Relaxed point defects in Ti2Co3Ni3 (P-6m2)

Each is one defect in a periodic cell, named by the atoms that it adds and removes. Nearby atoms may have rearranged, and its site needn't be the most stable one. Unless it was free, the lattice is the bulk crystal's, which may come from another functional.

One interstitial H atom (Co18HNi18Ti12, net moment 18.8 μB), relaxed in r2SCAN with the lattice free:
49
Lattice="0 0 8.3607 7.592 4.3832 0 -7.592 4.3832 0" pbc="T T T"
Ni -0.001 1.418 2.075
Ti -2.528 1.461 2.065
Ni -3.754 3.67 2.075
Ni -1.304 3.676 2.078
Ni 1.303 3.677 2.075
Ni 3.764 3.677 2.075
Ti -5.058 5.844 2.059
Ni -2.524 5.801 2.075
Ti 0.003 5.844 2.065
Ni 2.533 5.797 2.078
Ni -1.221 8.059 2.078
Ni 1.229 8.054 2.075
Ti -0.006 2.927 4.169
Co -2.522 2.955 4.169
Co 2.533 3.081 4.169
Co -6.462 5.034 4.169
Co -3.655 5.034 4.169
Co -1.288 5.092 4.169
Co 1.3 5.102 4.169
Co 3.767 5.102 4.169
Co 6.355 5.092 4.169
H -5.058 5.844 4.169
Ti -2.519 7.31 4.169
Co -0.003 7.338 4.169
Ti 2.533 7.295 4.169
Ni -0.001 1.418 6.263
Ti -2.528 1.461 6.272
Ni -3.754 3.67 6.263
Ni -1.304 3.676 6.26
Ni 1.303 3.677 6.263
Ni 3.764 3.677 6.263
Ti -5.058 5.844 6.279
Ni -2.524 5.801 6.263
Ti 0.003 5.844 6.272
Ni 2.533 5.797 6.26
Ni -1.221 8.059 6.26
Ni 1.229 8.054 6.263
Co -1.216 0.706 8.349
Ti -0.002 2.924 8.349
Co -2.53 2.974 8.349
Co 2.533 2.975 8.349
Co -6.37 5.087 8.349
Co -3.747 5.087 8.349
Co -1.309 5.089 8.349
Co 1.312 5.085 8.349
Co 3.755 5.085 8.349
Ti -2.523 7.308 8.349
Ti 2.533 7.3 8.349
Co 0.005 7.358 8.349
